Relaxed structures from a DFT study of F on O's site next to a vacancy of O in MgO (Fm-3m)

They can include metastable forms, forms that only their symmetry keeps from distorting, and reference structures, such as a clean host or a free molecule. Many lattices were held, and may come from another functional. Learned potentials proposed many of the starting structures, and made any amorphous part.

A supercell with the defect (1 F, 80 Mg and 78 O atoms, charge +1), relaxed in r2SCAN:
159
Lattice="4.2038 8.4076 -8.4076 8.4076 8.4076 4.2038 8.4076 -8.4076 4.2038" pbc="T T T"
O 6.281 6.29 -6.298
Mg 4.204 6.411 -6.305
Mg 6.314 8.425 -6.303
O 8.406 8.406 -6.304
O 8.413 12.611 -6.301
O 8.404 2.104 -4.207
Mg 10.512 2.104 -4.204
O 6.282 4.203 -4.227
Mg 8.422 4.204 -4.192
O 10.513 4.204 -4.203
Mg 12.613 4.204 -4.201
O 4.203 6.284 -4.226
Mg 6.306 6.31 -4.199
O 8.404 6.303 -4.208
Mg 10.512 6.303 -4.204
O 6.302 8.406 -4.206
Mg 8.407 8.407 -4.204
O 10.511 8.409 -4.201
O 8.411 10.512 -4.2
Mg 10.505 10.505 -4.205
O 12.605 10.525 -4.18
O 10.532 12.611 -4.18
O 12.605 14.698 -4.181
Mg 4.199 4.204 -4.098
Mg 6.304 0 -2.101
O 8.409 -0.003 -2.104
Mg 10.501 0.013 -2.103
O 12.611 0.019 -2.102
O 2.106 2.104 -2.105
Mg 4.203 2.093 -2.088
O 6.301 2.104 -2.106
Mg 8.406 2.101 -2.104
O 10.507 2.103 -2.105
Mg 12.612 2.111 -2.102
O 14.716 2.104 -2.1
O 4.202 4.203 -2.085
Mg 6.311 4.204 -2.091
O 8.402 4.204 -2.108
Mg 10.512 4.204 -2.104
O 12.613 4.204 -2.102
Mg 14.713 4.204 -2.102
O 6.301 6.303 -2.106
Mg 8.406 6.306 -2.104
O 10.507 6.304 -2.105
Mg 12.612 6.297 -2.103
O 14.716 6.304 -2.1
O 8.409 8.41 -2.104
Mg 10.501 8.395 -2.104
O 12.611 8.389 -2.103
Mg 14.721 8.39 -2.098
O 16.814 8.41 -2.1
Mg 12.61 10.405 -2.102
Mg 8.395 10.5 -2.103
O 10.531 10.531 -2.102
O 14.69 10.524 -2.095
Mg 10.405 12.612 -2.099
F 12.568 12.609 -2.061
Mg 14.823 12.612 -2.09
Mg 6.311 -2.097 0
O 8.413 -2.104 -0.004
Mg 10.508 -2.1 0.001
O 2.099 -0.001 0.004
Mg 4.206 0.003 0.002
O 6.307 0.001 0
Mg 8.408 0 -0.001
O 10.513 -0.004 -0.005
Mg 12.61 0.014 0.009
Mg 2.103 2.105 0.003
O 4.204 2.1 0.003
Mg 6.306 2.101 0
O 8.407 2.1 -0.006
Mg 10.509 2.101 -0.008
O 12.61 2.105 0.001
Mg 14.711 2.104 0.001
Mg 4.202 4.204 0.006
O 6.304 4.204 -0.003
Mg 8.406 4.204 -0.013
O 10.509 4.204 -0.009
Mg 12.616 4.204 -0.007
O 14.713 4.204 -0.001
Mg 16.804 4.204 -0.009
Mg 6.306 6.307 0
O 8.407 6.307 -0.005
Mg 10.509 6.307 -0.009
O 12.61 6.304 0.001
Mg 14.711 6.304 0.001
O 16.819 6.303 0.004
Mg 18.913 6.31 -0.002
Mg 8.407 8.407 -0.002
O 10.513 8.411 -0.005
Mg 12.611 8.394 0.008
O 14.71 8.409 -0.002
Mg 16.815 8.408 0
O 18.919 8.406 0.003
Mg 10.508 10.507 0.001
O 12.61 10.53 -0.022
Mg 14.713 10.505 0.005
O 10.528 12.612 -0.019
O 4.23 -4.204 2.108
Mg 6.319 -4.204 2.107
O 8.413 -4.204 2.098
Mg 10.501 -4.204 2.116
Mg 4.218 -2.093 2.102
O 6.311 -2.1 2.101
Mg 8.409 -2.102 2.101
O 10.514 -2.105 2.099
Mg 12.61 -2.093 2.116
Mg 6.307 0.001 2.101
O 8.41 0.002 2.103
Mg 10.51 -0.003 2.1
O 12.609 -0.003 2.1
Mg 14.712 0 2.103
Mg 4.205 2.102 2.103
O 6.31 2.105 2.106
Mg 8.409 2.094 2.087
O 10.505 2.102 2.1
Mg 12.61 2.104 2.103
O 14.711 2.101 2.103
Mg 6.296 4.205 2.087
O 8.402 4.204 2.075
Mg 10.52 4.204 2.057
O 12.612 4.204 2.1
Mg 14.713 4.204 2.097
O 16.799 4.204 2.101
O 6.309 6.303 2.106
Mg 8.409 6.314 2.088
O 10.505 6.306 2.1
Mg 12.61 6.305 2.103
O 14.711 6.307 2.103
Mg 16.803 6.315 2.101
O 18.939 6.283 2.102
O 8.41 8.405 2.103
Mg 10.51 8.411 2.1
O 12.609 8.41 2.101
Mg 8.396 4.204 4.094
Mg 8.406 -8.39 4.195
O 8.41 -6.304 4.202
O 10.511 -4.204 4.206
O 8.41 -2.104 4.201
Mg 10.51 -2.105 4.207
O 12.612 -2.1 4.207
Mg 8.406 -0.018 4.195
O 10.507 0.001 4.207
Mg 12.614 -0.003 4.205
O 14.714 -0.001 4.204
Mg 10.509 2.084 4.205
O 12.612 2.102 4.207
Mg 14.72 2.097 4.204
O 16.821 2.104 4.2
Mg 12.655 4.203 4.196
O 14.719 4.203 4.204
Mg 16.806 4.204 4.212
Mg 10.51 6.323 4.204
O 12.611 6.306 4.208
Mg 12.612 -2.102 6.307
Mg 14.715 -0.001 6.305
Mg 12.625 2.093 6.306
O 14.718 2.1 6.305
Mg 16.817 2.101 6.305
